Relaxed structures: amorphous Hf52Ti26Zr22 oxide

A learned potential made each cell by melting and quenching, and DFT then relaxed it at 0 K.

A cell of the glass, with its volume free (Hf17O66Ti9Zr7), relaxed in r2SCAN+rVV10:
99
Lattice="10.508 0 0 0 10.508 0 0 0 10.508" pbc="T T T"
Hf 1.842 6.916 0.131
O 5.395 2.009 0.173
O 9.304 4.83 0.355
O 3.54 0.021 0.534
Hf 10.443 0.631 0.612
O 5.846 7.294 0.674
Hf 7.085 1.104 0.765
Zr 4.416 8.582 0.875
Hf 3.516 2.257 0.988
O 6.789 4.948 1.012
O 3.464 6.456 1.209
O 0.348 6.75 1.429
O 8.173 7.453 1.525
O 10.045 9.408 1.64
O 1.558 1.187 1.695
O 2.159 8.61 1.767
O 9.473 1.85 1.939
Ti 8.438 3.956 1.867
O 2.215 3.659 2.111
O 4.774 3.695 2.121
Ti 6.633 6.408 2.063
O 7.565 10.363 2.334
O 7.089 2.387 2.688
Hf 3.521 5.145 2.688
Ti 8.689 8.841 2.662
O 4.088 1.345 2.826
O 9.946 4.24 2.759
O 4.533 9.107 2.809
Ti 0.957 7.659 3.039
Hf 2.722 10.286 2.959
Hf 0.717 2.685 3.092
O 7.735 5.247 3.245
O 5.158 6.4 3.258
Ti 8.374 1.17 3.67
O 9.688 7.466 3.677
Hf 5.289 2.699 3.828
O 2.161 6.377 3.792
O 7.124 7.989 4.051
O 1.249 9.118 4.09
O 1.635 1.164 4.209
O 9.149 9.986 4.245
O 9.628 2.212 4.456
Hf 4.982 8.063 4.46
O 4.034 4.301 4.606
Zr 8.624 6.066 4.926
O 1.154 3.818 4.963
O 3.413 9.729 4.956
O 7.296 0.908 5.112
O 6.407 3.425 5.426
O 4.806 1.556 5.524
Zr 7.814 9.315 5.622
Hf 2.066 5.549 5.697
O 0.182 6.291 5.757
O 5.792 9.313 5.788
Zr 1.413 10.442 5.783
O 8.941 4.366 5.881
O 4.085 6.732 5.866
Ti 10.279 3.199 6.043
O 6.772 5.983 6.216
Ti 4.37 0.085 6.43
Hf 5.153 4.68 6.415
O 8.541 7.61 6.548
O 0.15 1.373 6.61
Zr 6.682 1.896 6.885
O 0.086 9.389 7.04
O 2.704 0.895 7.124
O 3.148 4.444 7.117
O 1.968 6.815 7.425
Hf 10.49 7.39 7.489
O 3.435 9.218 7.495
O 7.979 10.261 7.486
O 8.501 2.361 7.728
O 0.437 3.811 7.718
O 5.563 0.425 7.905
O 5.563 3.243 7.886
Hf 3.915 7.345 7.866
Ti 7.173 6.535 7.985
O 5.92 8.136 8.092
Hf 9.723 0.626 8.202
O 5.223 5.812 8.3
O 9.382 5.962 8.469
Hf 2.267 3.732 8.772
O 7.366 4.86 8.825
Ti 6.913 9.436 8.957
Hf 9.208 3.858 9.06
Zr 2.783 10.456 9.101
O 8.011 7.924 9.263
O 0.821 10.35 9.417
O 0.33 7.774 9.511
O 2.564 1.927 9.629
O 10.26 2.131 9.666
O 3.224 8.183 9.69
O 1.484 5.183 9.81
Zr 5.834 3.942 9.916
O 8.502 0.198 10.017
O 3.832 3.999 10.142
O 7.771 2.87 10.488
Hf 9.327 6.82 10.472
O 6.056 9.876 10.493

A cell of the glass, with its volume free (Hf17O66Ti8Zr8), relaxed in r2SCAN+rVV10:
99
Lattice="10.6078 0 0 0 10.6078 0 0 0 10.6078" pbc="T T T"
Hf 8.148 8.455 0.239
O 1.25 4.639 0.465
O 4.193 4.61 0.514
O 3.143 2.247 0.616
O 6.83 6.786 0.708
O 0.284 0.964 0.916
O 4.317 7.206 1.136
O 4.078 10.113 1.219
O 8.335 4.779 1.335
O 8.094 10.466 1.39
Hf 2.203 0.605 1.529
Ti 9.119 1.655 1.461
Zr 0.506 7.631 1.487
Zr 6.032 0.299 1.634
O 7.279 2.175 1.803
Ti 4.282 3.429 1.856
O 9.315 8.417 2.039
O 10.137 3.067 2.318
Zr 1.129 4.529 2.428
O 6.52 8.982 2.446
O 10.351 6.04 2.462
O 1.505 9.432 2.464
O 4.726 1.726 2.648
O 2.042 6.617 2.563
Hf 5.833 7.169 2.614
O 5.693 4.158 2.832
O 2.977 3.732 3.058
O 9.423 0.883 3.21
O 1.743 1.369 3.328
Hf 8.751 5.204 3.28
Hf 8.438 9.713 3.385
Ti 6.566 2.671 3.496
O 7.37 6.516 3.6
O 6.763 0.621 3.71
O 4.438 7.32 4.028
O 8.123 3.42 4.14
Ti 2.694 7.221 4.155
Ti 1.306 10.202 4.236
O 0.181 4.315 4.297
Hf 3.485 2.08 4.494
Zr 10.023 2.402 4.48
O 10.231 9.463 4.572
O 3.097 0.183 4.994
O 5.467 2.294 5.175
O 2.038 8.675 5.151
O 2.276 5.867 5.284
O 9.388 6.122 5.349
O 7.885 9.658 5.331
O 0.541 0.916 5.6
O 2.288 3.037 5.616
Zr 6.658 0.632 5.871
O 8.59 1.519 5.887
Zr 0.424 5.359 6.263
O 10.233 3.421 6.514
Hf 9.607 10.218 6.471
O 4.763 4.907 6.553
O 6.491 7.47 6.639
O 5.167 10.14 6.585
Hf 3.037 9.72 6.799
Hf 8.212 6.642 6.923
O 7.646 4.49 7.016
O 3.949 7.948 7.114
O 9.459 8.311 7.123
Hf 1.34 2.321 7.209
Hf 3.307 6.096 7.16
O 1.407 6.91 7.4
O 2.964 1.05 7.459
Ti 8.685 3.006 7.558
O 7.544 10.288 7.749
O 6.872 2.102 7.839
Hf 5.773 3.907 7.828
O 1.798 4.337 7.795
O 0.997 9.688 7.827
O 10.083 1.277 7.883
Hf 5.945 8.751 7.982
O 9.815 5.877 8.057
Zr 0.078 7.708 8.677
O 4.218 3.021 8.776
O 4.145 9.843 8.852
O 7.818 7.347 8.996
O 3.618 5.71 9.103
O 1.622 2.18 9.24
O 8.96 3.66 9.172
Ti 7.214 0.755 9.31
Hf 3.682 1.168 9.393
O 6.397 4.965 9.438
O 5.017 7.665 9.438
Zr 0.221 0.39 9.541
Hf 2.564 4.039 9.736
O 9.768 9.321 9.866
O 6.701 9.638 10.029
O 8.738 1.287 10.118
Hf 8.38 5.394 10.111
O 2.173 10.439 10.223
O 5.68 1.284 10.275
Ti 5.16 6.12 10.369
O 1.665 7.851 10.357
Hf 3.52 8.669 10.466
O 9.78 6.896 10.579

A cell of the glass, with its volume free (Hf18O68Ti9Zr7), relaxed in r2SCAN+rVV10:
102
Lattice="10.682 0 0 0 10.682 0 0 0 10.682" pbc="T T T"
O 9.242 5.423 0.127
O 6.363 5.885 0.138
O 7.437 0.49 0.191
O 0.997 6.891 0.223
O 3.955 1.304 0.45
O 1.095 1.78 0.447
Hf 8.593 9.334 0.361
O 10.508 10.305 0.375
O 7.007 3.329 0.716
O 3.927 4.009 0.66
O 2.269 9.618 0.826
Hf 2.52 5.75 0.995
O 7.236 8.043 1.186
Hf 2.651 2.554 1.525
Zr 8.138 6.254 1.552
Zr 4.05 10.13 1.575
O 9.628 7.912 1.774
O 4.703 8.202 1.824
Zr 7.342 1.754 1.88
O 1.463 4.242 1.915
Hf 10.505 0.721 2.06
O 9.368 2.406 2.061
O 8.623 10.496 2.275
O 4.051 5.9 2.446
O 1.925 7.145 2.482
O 5.937 0.042 2.556
O 5.68 2.745 2.823
O 3.546 1.153 2.863
O 9.818 5.537 2.919
Ti 0.131 7.165 2.937
O 1.205 1.952 3.036
O 6.906 5.613 3.163
Hf 10.549 3.646 3.267
Hf 5.159 4.553 3.339
Ti 3.727 7.612 3.359
O 3.167 9.382 3.489
Ti 7.401 9.905 3.718
O 0.332 10.318 3.681
O 7.748 8.152 3.795
O 7.339 1.401 3.99
O 3.433 3.683 3.962
Hf 2.189 0.383 4.191
Hf 5.214 1.254 4.228
O 0.175 7.72 4.631
O 9.574 2.581 4.708
O 5.058 7.677 4.715
O 2.608 6.421 4.808
Hf 6.899 6.796 4.924
O 0.843 4.156 5.064
O 5.99 10.226 5.114
O 8.596 10.268 5.126
Ti 2.589 4.671 5.297
O 5.363 5.042 5.423
O 3.683 0.796 5.501
Hf 10.473 10.263 5.742
O 1.165 1.341 5.759
O 8.192 5.552 5.798
O 5.928 2.379 5.944
O 1.797 9.656 5.897
Hf 7.857 1.396 5.96
Zr 1.456 7.665 6.265
Hf 10.451 2.961 6.503
O 3.437 3.32 6.584
O 7.044 8.08 6.584
Zr 5.171 8.975 6.691
Ti 5.268 3.841 6.826
O 3.44 7.904 6.767
O 8.42 3.086 6.934
O 10.246 8.68 6.945
O 9.75 1.014 6.979
O 2.226 5.36 7.128
Hf 2.57 0.843 7.264
Ti 8.318 4.945 7.438
O 7.177 0.273 7.544
O 10.222 4.652 7.788
O 4.246 10.446 7.877
Hf 8.496 8.583 8.007
O 1.106 2.424 8.076
O 6.58 4.468 8.121
O 8.71 6.573 8.29
Ti 2.49 3.792 8.377
Zr 3.47 6.631 8.413
O 1.487 7.472 8.431
O 5.205 7.661 8.456
O 4.243 4.627 8.595
O 1.413 10.446 8.658
O 3.375 2.025 8.758
Ti 7.775 1.128 9.145
O 9.125 10.413 9.102
O 5.982 2.062 9.256
Hf 0.069 1.129 9.449
Hf 10.453 6.051 9.433
Ti 4.659 0.813 9.496
O 9.123 2.276 9.465
O 7.253 8.742 9.55
O 1.75 4.818 9.686
O 9.854 8.138 9.745
Zr 1.146 8.806 10.121
Hf 5.718 4.116 10.167
O 3.677 6.921 10.393
O 4.938 9.81 10.392
Hf 5.639 7.846 10.535

A cell of the glass, with its volume free (Hf17O66Ti9Zr7), relaxed in r2SCAN+rVV10:
99
Lattice="10.6765 0 0 0 10.6765 0 0 0 10.6765" pbc="T T T"
O 10.004 5.238 0.234
O 5.645 7.747 0.196
Ti 0.268 3.629 0.335
Hf 5.968 3.603 0.327
Zr 8.656 9.159 0.27
O 4.913 1.719 0.389
O 10.139 1.965 0.442
Hf 3.581 7.12 0.46
O 7.172 0.095 0.593
O 7.226 5.326 0.772
O 4.52 5.182 0.901
O 1.662 0.514 1.184
O 10.204 7.916 1.159
O 2.519 8.771 1.31
O 2.153 6.139 1.524
Zr 3.571 0.284 1.667
Ti 6.282 6.774 1.72
O 7.722 7.935 1.72
Hf 9.067 6.253 1.797
O 7.036 2.732 1.922
O 9.222 10.482 1.857
O 0.939 3.286 2.079
Zr 3.032 4.213 2.052
Ti 7.542 0.955 2.225
Hf 0.086 0.917 2.435
O 9.217 4.219 2.424
O 4.634 7.403 2.406
Zr 1.089 7.843 2.398
O 3.458 2.087 2.635
O 5.981 0.484 2.965
O 7.434 5.984 3.105
O 5.03 4.242 3.197
O 10.539 6.285 3.291
O 0.836 9.809 3.326
O 8.837 1.496 3.598
Zr 7.541 3.985 3.603
O 3.78 10.16 3.597
Hf 0.105 4.212 3.715
O 2.131 4.787 3.774
Hf 4.674 1.426 4.204
O 2.213 7.751 4.152
Hf 4.338 8.248 4.201
O 0.528 2.068 4.326
O 6.234 8.13 4.726
O 6.285 2.621 4.755
O 4.104 6.186 4.896
O 9.145 3.984 4.951
Ti 4.924 4.52 4.974
O 3.636 3.028 5.172
O 6.681 5.181 5.255
Hf 1.484 9.442 5.322
Hf 2.118 6.066 5.472
Hf 9.389 1.116 5.599
O 10.375 10.116 5.639
O 0.808 4.478 5.849
O 7.555 0.277 5.886
O 2.435 0.542 5.869
Hf 1.855 2.449 5.921
Ti 6.817 6.973 5.936
O 5.024 0.699 6.046
O 3.599 8.868 6.056
O 1.373 7.654 6.519
Hf 6.389 2.144 6.78
O 8.311 2.587 6.861
O 5.306 3.859 6.921
Hf 9.76 3.993 6.939
O 0.097 2.042 6.977
O 5.462 6.837 7.084
O 7.659 8.151 7.135
O 3.07 5.753 7.215
Ti 3.865 10.487 7.24
Ti 7.74 10.038 7.479
O 8.777 5.494 7.619
O 2.41 3.189 7.742
O 9.273 0.145 7.828
Hf 3.055 7.762 7.879
O 2.282 9.74 8.059
O 6.685 0.827 8.248
Ti 4.731 5.073 8.201
O 4.918 9.237 8.263
O 4.143 1.18 8.479
Hf 6.361 7.568 8.938
O 10.099 3.51 9.038
O 6.402 5.491 8.956
Hf 10.281 1.389 9.069
Ti 2.978 2.533 9.227
O 4.237 6.7 9.207
O 1.542 1.19 9.319
O 7.275 9.407 9.325
O 4.495 3.734 9.425
Hf 8.385 5.089 9.548
O 2.103 7.803 9.69
Zr 5.641 0.139 9.84
O 7.404 3.274 9.756
O 8.249 7.171 9.885
O 10.347 10.093 10.023
Zr 1.701 9.794 10.091
O 3.846 10.113 10.507
O 2.119 3.605 10.636

A cell of the glass, with its volume free (Hf17O66Ti8Zr8), relaxed in r2SCAN+rVV10:
99
Lattice="10.6901 0 0 0 10.6901 0 0 0 10.6901" pbc="T T T"
Ti 1.74 3.611 0.176
O 3.364 7.552 0.335
O 0.857 0.164 0.388
O 6.023 2.914 0.41
O 0.501 7.952 0.773
O 5.991 8.129 0.838
O 3.355 4.358 1.018
O 5.966 0.269 1.062
Ti 7.995 2.939 1.124
O 5.672 5.327 1.108
O 1.219 5.467 1.245
O 3.64 1.776 1.302
O 8.97 9.541 1.292
O 8.245 7.095 1.514
O 8.983 1.318 1.729
Zr 4.664 9.522 1.689
O 1.18 2.887 1.895
Hf 3.213 6.208 1.867
O 2.643 9.724 1.889
Hf 1.894 0.926 2.03
Hf 4.843 3.45 2.023
Ti 9.853 7.886 2.077
O 9.231 3.866 2.328
Hf 6.426 6.643 2.413
O 6.894 2.805 2.813
O 4.606 7.683 2.871
Zr 0.484 4.57 3.022
Ti 9.116 10.586 2.958
O 10.19 6.416 3.081
O 0.247 0.038 3.236
O 4.527 5.162 3.31
O 2.101 6.174 3.514
O 7.546 5.403 3.714
O 9.41 8.693 3.712
O 5.114 10.253 3.678
O 4.498 2.519 3.76
O 2.342 1.136 3.984
Ti 8.309 3.697 3.979
O 7.887 0.304 4.208
Hf 6.104 1.334 4.238
O 6.932 7.745 4.177
O 9.654 2.306 4.339
O 1.744 4.014 4.713
Zr 8.829 6.813 4.72
O 9.803 4.771 4.799
Hf 5.32 8.604 4.875
Hf 3.381 5.547 4.976
Hf 1.192 10.545 5.081
Zr 3.181 2.357 5.408
O 7.319 2.724 5.404
O 1.77 8.807 5.586
O 4.018 7.285 5.667
O 5.047 1.478 5.961
Ti 9.174 1.698 5.959
O 4.143 4.075 6.226
O 10.474 6.825 6.236
O 10.6 0.582 6.412
O 2.497 0.753 6.441
Hf 0.378 4.683 6.422
O 6.129 9.555 6.354
O 7.992 6.207 6.505
O 2.198 5.762 6.844
O 9.747 3.141 6.938
O 7.889 0.958 7.145
O 1.775 3.146 7.121
Hf 2.259 7.804 7.214
O 8.606 8.691 7.181
Hf 6.284 2.262 7.365
Ti 9.154 6.995 7.589
Ti 7.265 9.885 7.752
Hf 1.382 1.227 8.119
O 7.353 3.783 8.237
Hf 3.278 4.205 8.197
O 3.84 8.292 8.164
O 10.213 5.235 8.25
O 5.996 0.72 8.629
O 1.667 10.052 8.644
O 4.889 3.048 8.756
O 4.562 5.623 8.947
O 10.345 1.629 8.997
Hf 9.262 3.419 9.003
O 1.318 7.568 9.016
O 6.36 8.882 9.03
O 8.548 9.938 9.43
O 2.437 2.407 9.526
O 2.023 5.011 9.527
O 9.316 7.19 9.544
O 6.789 6.549 9.607
Hf 4.929 7.539 9.591
Hf 6.238 4.622 9.771
Zr 0.364 6.158 10.099
O 8.263 2.009 10.194
Zr 4.955 1.148 10.29
O 10.662 3.913 10.414
Zr 7.819 8.262 10.409
Hf 1.977 9.152 10.431
O 3.909 10.058 10.397
Zr 9.541 0.471 10.572
O 8.138 4.397 10.646

A cell of the glass, with its volume free (Hf18O68Ti9Zr7), relaxed in r2SCAN+rVV10:
102
Lattice="10.6786 0 0 0 10.6786 0 0 0 10.6786" pbc="T T T"
Hf 0.369 5.8 0.032
O 8.436 0.572 0.175
Ti 5.95 7.546 0.44
Hf 1.842 1.211 0.648
Hf 9.156 2.449 0.638
O 7.699 3.901 0.601
O 2.838 10.075 0.818
O 0.218 10.221 0.85
O 0.901 7.843 1.095
O 7.309 8.705 1.072
O 9.434 6.033 1.235
O 4.091 5.053 1.343
O 0.29 2.177 1.526
O 5.15 10.173 1.635
Hf 7.146 0.074 1.665
O 3.488 1.763 1.738
Hf 2.687 7.048 1.74
O 4.649 7.51 1.74
Hf 4.849 3.169 1.873
O 1.43 5.367 1.876
O 6.793 6.421 1.87
Ti 8.303 5.154 2.23
O 6.214 1.769 2.394
O 8.638 1.332 2.505
Hf 0.517 9.267 2.696
O 1.555 0.446 2.861
O 9.164 3.635 2.855
Ti 7.634 7.95 2.874
Zr 3.57 10.575 2.926
O 6.429 4.218 3.046
O 2.517 8.763 2.996
O 9.439 8.216 3.064
Zr 5.181 5.891 3.338
O 7.421 9.745 3.415
Hf 10.606 1.717 3.511
O 3.923 3.878 3.618
Hf 1.952 4.669 3.718
O 3.142 6.425 3.725
Hf 7.534 2.624 3.819
O 8.34 6.168 3.819
O 6.222 7.52 4.145
O 10.192 10.49 4.093
O 1.47 2.756 4.276
O 4.061 1.258 4.499
O 0.809 8.072 4.517
O 4.312 9.415 4.579
O 0.369 5.416 4.718
Hf 9.825 7.037 4.879
O 6.875 1.083 5.025
O 9.205 2.036 5.039
Zr 2.659 8.267 5.3
Zr 8.541 10.349 5.281
O 5.223 5.68 5.443
Hf 5.295 0.086 5.707
Zr 3.187 2.691 5.736
O 7.337 3.714 5.692
O 2.529 4.564 5.799
Ti 5.996 7.576 6.063
O 9.061 8.542 6.096
O 6.652 9.331 6.101
O 2.109 9.915 6.244
Ti 6.117 4.652 6.653
Hf 0.877 5.251 6.8
O 9.896 6.36 6.817
O 4.826 3.252 6.929
O 4.368 7.964 6.891
Hf 8.538 2.516 7.036
O 2.001 7.03 6.955
O 9 0.506 7.07
O 10.278 3.574 7.145
O 6.971 6.45 7.083
O 4.205 0.764 7.231
O 1.929 2.2 7.295
O 6.836 1.29 7.78
Zr 2.29 0.255 7.947
Hf 9.037 7.695 8.163
O 6.988 3.821 8.274
Hf 3.266 7.279 8.523
O 3.974 5.38 8.578
Zr 5.233 2.001 8.728
O 1.148 4.972 8.771
O 7.473 8.802 8.778
Hf 8.064 0.005 8.937
Hf 0.519 2.969 8.885
O 9.886 9.569 8.913
O 2.135 9.087 9.019
O 9.19 2.189 9.091
O 8.664 5.959 9.259
O 0.988 0.994 9.443
O 10.675 7.377 9.468
O 3.59 0.89 9.595
Ti 7.36 4.911 9.727
O 4.681 8.444 9.871
O 6.053 0.447 10.056
O 6.035 6.095 10.063
Ti 0.544 9.083 10.094
Ti 3.505 4.615 10.182
O 2.272 3.215 10.281
O 4.974 3.309 10.363
O 2.574 6.434 10.4
O 10.327 3.912 10.495
Ti 4.447 10.162 10.553
